Relaxed structures: Pm-3m CoAl(110) on R3c Ag3AsS3(11-20)

10 cells of CoAl(110) on 2 of Ag3AsS3(11-20), with [2-21] along [1-102]; the film is strained by +1.2% and −3.7% in the plane and +0.8% along its normal. The learned potential PET-MAD placed the film on the substrate, for up to three pairs of terminations. DFT then relaxed up to 6 Å on each side of the interface, with the rest of the substrate held and the rest of the film rigid, and the same atoms of each slab alone.

The interface (60 Ag, 60 Al, 20 As, 60 Co and 60 S atoms), relaxed in r2SCAN+rVV10:
260
Lattice="-3.0532 7.9772 0 -10.649 -7.9772 0 0 0 51.2" pbc="T T F"
S -9.632 -3.913 6.824
S -5.834 4.064 6.824
S -7.887 0.233 7.303
S -1.036 0.233 7.303
Ag -11.705 -5.183 7.398
Ag -7.907 2.795 7.398
Ag -11.347 -2.427 7.591
Ag -4.496 -2.428 7.591
Ag -9.972 -0.137 8.543
Ag -3.12 -0.137 8.543
As -8.455 -3.236 8.644
As -4.657 4.741 8.644
S -7.059 -5.064 8.743
S -3.261 2.913 8.743
As -10.354 -7.172 9.008
As -6.556 0.805 9.008
S -12.098 -1.048 9.366
S -5.246 -1.048 9.366
Ag -12.03 -4.182 10.134
Ag -8.232 3.795 10.134
S -9.627 -3.768 10.578
S -5.829 4.209 10.578
S -8.017 0.377 10.724
S -1.166 0.376 10.724
Ag -10.583 1.812 10.905
Ag -3.732 1.812 10.905
Ag -10.289 -1.586 11.504
Ag -3.438 -1.586 11.504
Ag -7.114 -1.595 11.907
Ag -3.317 6.383 11.907
Ag -10.774 -6.376 12.52
Ag -6.976 1.601 12.52
S -6.183 -3.733 12.575
S -2.385 4.244 12.575
S -11.332 0.349 12.701
S -4.481 0.349 12.701
Ag -8.465 -4.213 13.295
Ag -4.668 3.764 13.295
S -8.541 -0.98 14.233
S -1.69 -0.98 14.233
As -11.754 -3.103 14.36
As -4.903 -3.103 14.36
As -9.855 0.886 14.36
As -3.004 0.886 14.36
S -10.44 -4.968 14.486
S -6.642 3.009 14.486
Ag -13.418 -0.225 15.424
Ag -6.566 -0.224 15.424
S -6.38 -3.639 16.018
S -2.582 4.338 16.018
S -11.135 0.255 16.144
S -4.284 0.255 16.144
Ag -8.875 -2.387 16.2
Ag -5.077 5.59 16.2
Ag -9.013 -5.583 16.812
Ag -5.216 2.394 16.812
Ag -8.641 2.394 17.264
Ag -1.79 2.394 17.264
Ag -12.301 -2.387 17.877
Ag -5.449 -2.387 17.877
S -7.709 0.255 17.932
S -0.858 0.255 17.932
S -9.806 -3.639 18.058
S -6.008 4.338 18.058
Ag -9.992 -0.225 18.652
Ag -3.141 -0.225 18.652
S -7.015 -4.968 19.59
S -3.217 3.009 19.59
As -10.227 -7.091 19.717
As -8.328 -3.103 19.717
As -6.429 0.886 19.717
As -4.53 4.875 19.717
S -11.967 -0.98 19.843
S -5.116 -0.98 19.843
Ag -11.891 -4.213 20.781
Ag -8.093 3.764 20.781
S -7.907 0.349 21.375
S -1.056 0.349 21.375
S -9.608 -3.733 21.501
S -5.81 4.244 21.501
Ag -10.402 1.601 21.557
Ag -3.55 1.601 21.557
Ag -10.54 -1.595 22.169
Ag -3.689 -1.595 22.169
Ag -7.114 -1.595 22.621
Ag -3.317 6.383 22.621
Ag -10.774 -6.376 23.234
Ag -6.976 1.601 23.234
S -6.183 -3.733 23.289
S -2.385 4.244 23.289
S -11.332 0.349 23.415
S -4.481 0.349 23.415
Ag -8.465 -4.213 24.009
Ag -4.668 3.764 24.009
S -8.541 -0.98 24.947
S -1.69 -0.98 24.947
As -11.754 -3.103 25.074
As -4.903 -3.103 25.074
As -9.855 0.886 25.074
As -3.004 0.886 25.074
S -10.44 -4.968 25.2
S -6.642 3.009 25.2
Ag -13.418 -0.225 26.138
Ag -6.566 -0.224 26.138
S -6.38 -3.639 26.732
S -2.582 4.338 26.732
Ag -8.875 -2.387 26.914
S -11.135 0.255 26.858
S -4.284 0.255 26.858
Ag -5.077 5.59 26.914
Ag -5.377 2.403 27.53
Ag -8.952 -5.565 27.629
Ag -1.478 2.425 27.84
Ag -5.008 -2.143 28.126
Ag -8.721 2.659 28.351
Ag -12.621 -2.18 28.552
S -7.419 0.585 28.678
S -0.925 0.238 28.756
S -9.734 -3.601 28.86
S -5.873 4.391 28.932
Ag -9.638 -0.301 28.959
Ag -3.246 -0.155 29.477
S -3.037 2.859 30.071
S -11.722 -0.617 30.215
As -4.06 4.843 30.255
S -5.314 -1.201 30.416
As -8.167 -3.132 30.496
As -10.406 -7.073 30.607
S -6.836 -4.972 30.579
As -6.401 0.784 30.715
Ag -3.897 1.464 32.013
Ag -1.435 3.138 31.974
Ag -5.213 -3.798 32.105
Ag -10.601 0.914 32.077
S -9.675 -3.696 32.208
Ag -11.726 -2.035 32.19
Ag -3.519 -1.32 32.157
S -0.915 -0.328 32.178
S -7.839 -0.09 32.559
S -5.148 4.101 32.55
Al -10.328 -5.595 34.215
Al -7.596 -5.562 34.237
Al -7.723 -1.723 34.247
Al -5.181 2.296 34.247
Co -6.58 4.412 34.217
Co -9.078 -3.604 34.312
Al -5.065 -1.592 34.258
Co -9.157 0.4 34.286
Co -6.566 0.408 34.313
Co -0.949 0.424 34.261
Al -7.923 2.441 34.259
Al -2.465 2.376 34.264
Co -3.958 4.405 34.329
Al -2.612 6.369 34.254
Co -11.824 -3.592 34.361
Co -6.282 -3.598 34.441
Al -10.473 -1.58 34.361
Al -2.272 -1.547 34.394
Co -11.913 0.383 34.351
Co -3.748 0.363 34.378
Al -10.258 -7.592 36.279
Co -8.977 -5.594 36.313
Al -10.427 -3.604 36.295
Al -7.681 -3.615 36.316
Al -4.933 -3.602 36.316
Co -11.878 -1.609 36.344
Co -9.115 -1.61 36.327
Co -6.399 -1.605 36.342
Co -3.665 -1.607 36.342
Al -10.576 0.39 36.297
Al -7.846 0.388 36.304
Al -5.113 0.381 36.296
Al -2.356 0.395 36.292
Co -9.285 2.371 36.326
Co -6.545 2.385 36.305
Co -3.818 2.381 36.32
Co -1.062 2.371 36.302
Al -5.264 4.377 36.303
Al -2.518 4.368 36.299
Co -3.948 6.367 36.339
Al -10.345 -5.601 38.313
Al -7.605 -5.601 38.318
Co -11.794 -3.609 38.318
Co -9.056 -3.605 38.32
Co -6.314 -3.606 38.33
Al -10.501 -1.61 38.32
Al -7.761 -1.609 38.327
Al -5.026 -1.609 38.329
Al -2.281 -1.608 38.322
Co -11.952 0.387 38.317
Co -9.209 0.382 38.322
Co -6.47 0.39 38.321
Co -3.732 0.385 38.32
Co -0.988 0.385 38.311
Al -7.919 2.378 38.318
Al -5.178 2.381 38.318
Al -2.437 2.376 38.313
Co -6.625 4.372 38.32
Co -3.883 4.373 38.322
Al -2.591 6.369 38.331
Al -10.268 -7.594 40.338
Co -8.975 -5.599 40.325
Al -10.425 -3.605 40.338
Al -7.684 -3.605 40.338
Al -4.944 -3.605 40.338
Co -11.872 -1.611 40.325
Co -9.132 -1.611 40.325
Co -6.391 -1.61 40.325
Co -3.651 -1.611 40.325
Al -10.581 0.384 40.338
Al -7.841 0.384 40.338
Al -5.1 0.384 40.338
Al -2.36 0.384 40.338
Co -9.288 2.378 40.325
Co -6.548 2.378 40.325
Co -3.807 2.378 40.325
Co -1.067 2.378 40.325
Al -5.257 4.372 40.338
Al -2.516 4.372 40.338
Co -3.964 6.367 40.325
Al -10.346 -5.6 42.339
Al -7.606 -5.6 42.339
Co -11.794 -3.606 42.3
Co -9.054 -3.606 42.3
Co -6.313 -3.606 42.3
Al -10.502 -1.611 42.339
Al -7.762 -1.611 42.339
Al -5.022 -1.611 42.339
Al -2.281 -1.611 42.339
Co -11.95 0.383 42.3
Co -9.21 0.383 42.3
Co -6.47 0.383 42.3
Co -3.729 0.383 42.3
Co -0.989 0.383 42.3
Al -7.918 2.377 42.339
Al -5.178 2.377 42.339
Al -2.438 2.377 42.339
Co -6.626 4.372 42.3
Co -3.886 4.372 42.3
Al -2.594 6.366 42.339
Co -8.974 -5.596 44.245
Co -11.871 -1.607 44.245
Co -9.131 -1.607 44.245
Co -6.39 -1.607 44.245
Co -3.65 -1.607 44.245
Co -9.287 2.381 44.245
Co -6.547 2.381 44.245
Co -3.806 2.381 44.245
Co -1.066 2.381 44.245
Co -3.963 6.37 44.245
Al -10.267 -7.588 44.421
Al -10.423 -3.6 44.421
Al -7.683 -3.6 44.421
Al -4.942 -3.6 44.421
Al -10.579 0.389 44.421
Al -7.839 0.389 44.421
Al -5.099 0.389 44.421
Al -2.358 0.389 44.421
Al -5.255 4.377 44.421
Al -2.515 4.377 44.421

The strained slab of Pm-3m CoAl(110) alone (60 Al and 60 Co atoms), relaxed in r2SCAN+rVV10:
120
Lattice="-3.0532 7.9772 0 -10.649 -7.9772 0 0 0 24" pbc="T T F"
Al -10.346 -5.599 6.861
Al -7.606 -5.599 6.861
Al -10.503 -1.61 6.861
Al -7.762 -1.61 6.861
Al -5.022 -1.61 6.861
Al -2.281 -1.61 6.861
Al -7.919 2.379 6.861
Al -5.178 2.379 6.861
Al -2.438 2.379 6.861
Al -2.594 6.367 6.861
Co -11.795 -3.604 7.063
Co -9.054 -3.604 7.063
Co -6.314 -3.604 7.063
Co -11.951 0.384 7.063
Co -9.211 0.384 7.063
Co -6.47 0.384 7.063
Co -3.73 0.384 7.063
Co -0.989 0.384 7.063
Co -6.627 4.373 7.063
Co -3.886 4.373 7.063
Al -10.268 -7.594 8.975
Co -8.976 -5.599 8.999
Al -10.425 -3.605 8.975
Al -7.684 -3.605 8.975
Al -4.944 -3.605 8.975
Co -11.873 -1.611 8.999
Co -9.133 -1.611 8.999
Co -6.392 -1.611 8.999
Co -3.652 -1.611 8.999
Al -10.581 0.383 8.975
Al -7.84 0.383 8.975
Al -5.1 0.383 8.975
Al -2.36 0.383 8.975
Co -9.289 2.378 8.999
Co -6.549 2.378 8.999
Co -3.808 2.378 8.999
Co -1.068 2.378 8.999
Al -5.256 4.372 8.975
Al -2.516 4.372 8.975
Co -3.964 6.366 8.999
Al -10.347 -5.6 10.981
Al -7.606 -5.6 10.981
Co -11.795 -3.605 10.997
Co -9.055 -3.605 10.997
Co -6.314 -3.605 10.997
Al -10.503 -1.611 10.981
Al -7.762 -1.611 10.981
Al -5.022 -1.611 10.981
Al -2.281 -1.611 10.981
Co -11.951 0.383 10.997
Co -9.211 0.383 10.997
Co -6.47 0.383 10.997
Co -3.73 0.383 10.997
Co -0.99 0.383 10.997
Al -7.919 2.378 10.981
Al -5.178 2.378 10.981
Al -2.438 2.378 10.981
Co -6.627 4.372 10.997
Co -3.886 4.372 10.997
Al -2.594 6.366 10.981
Al -10.269 -7.594 13.004
Co -8.976 -5.6 12.991
Al -10.425 -3.606 13.004
Al -7.685 -3.606 13.004
Al -4.945 -3.606 13.004
Co -11.873 -1.611 12.991
Co -9.132 -1.611 12.991
Co -6.392 -1.611 12.991
Co -3.651 -1.611 12.991
Al -10.582 0.383 13.004
Al -7.841 0.383 13.004
Al -5.101 0.383 13.004
Al -2.36 0.383 13.004
Co -9.289 2.377 12.991
Co -6.548 2.378 12.991
Co -3.808 2.378 12.991
Co -1.067 2.377 12.991
Al -5.257 4.372 13.004
Al -2.517 4.372 13.004
Co -3.964 6.366 12.991
Al -10.347 -5.601 15.005
Al -7.606 -5.601 15.005
Co -11.795 -3.606 14.966
Co -9.054 -3.606 14.966
Co -6.314 -3.606 14.966
Al -10.503 -1.612 15.005
Al -7.763 -1.612 15.005
Al -5.022 -1.612 15.005
Al -2.282 -1.612 15.005
Co -11.951 0.382 14.966
Co -9.211 0.382 14.966
Co -6.47 0.382 14.966
Co -3.73 0.382 14.966
Co -0.989 0.382 14.966
Al -7.919 2.377 15.005
Al -5.179 2.377 15.005
Al -2.438 2.377 15.005
Co -6.627 4.371 14.966
Co -3.886 4.371 14.966
Al -2.595 6.365 15.005
Co -8.975 -5.596 16.911
Co -11.872 -1.608 16.911
Co -9.131 -1.608 16.911
Co -6.391 -1.608 16.911
Co -3.65 -1.608 16.911
Co -9.288 2.381 16.911
Co -6.547 2.381 16.911
Co -3.807 2.381 16.911
Co -1.066 2.381 16.911
Co -3.963 6.369 16.911
Al -10.267 -7.589 17.087
Al -10.424 -3.6 17.087
Al -7.683 -3.6 17.087
Al -4.943 -3.6 17.087
Al -10.58 0.388 17.087
Al -7.84 0.388 17.087
Al -5.099 0.388 17.087
Al -2.359 0.388 17.087
Al -5.256 4.377 17.087
Al -2.515 4.377 17.087
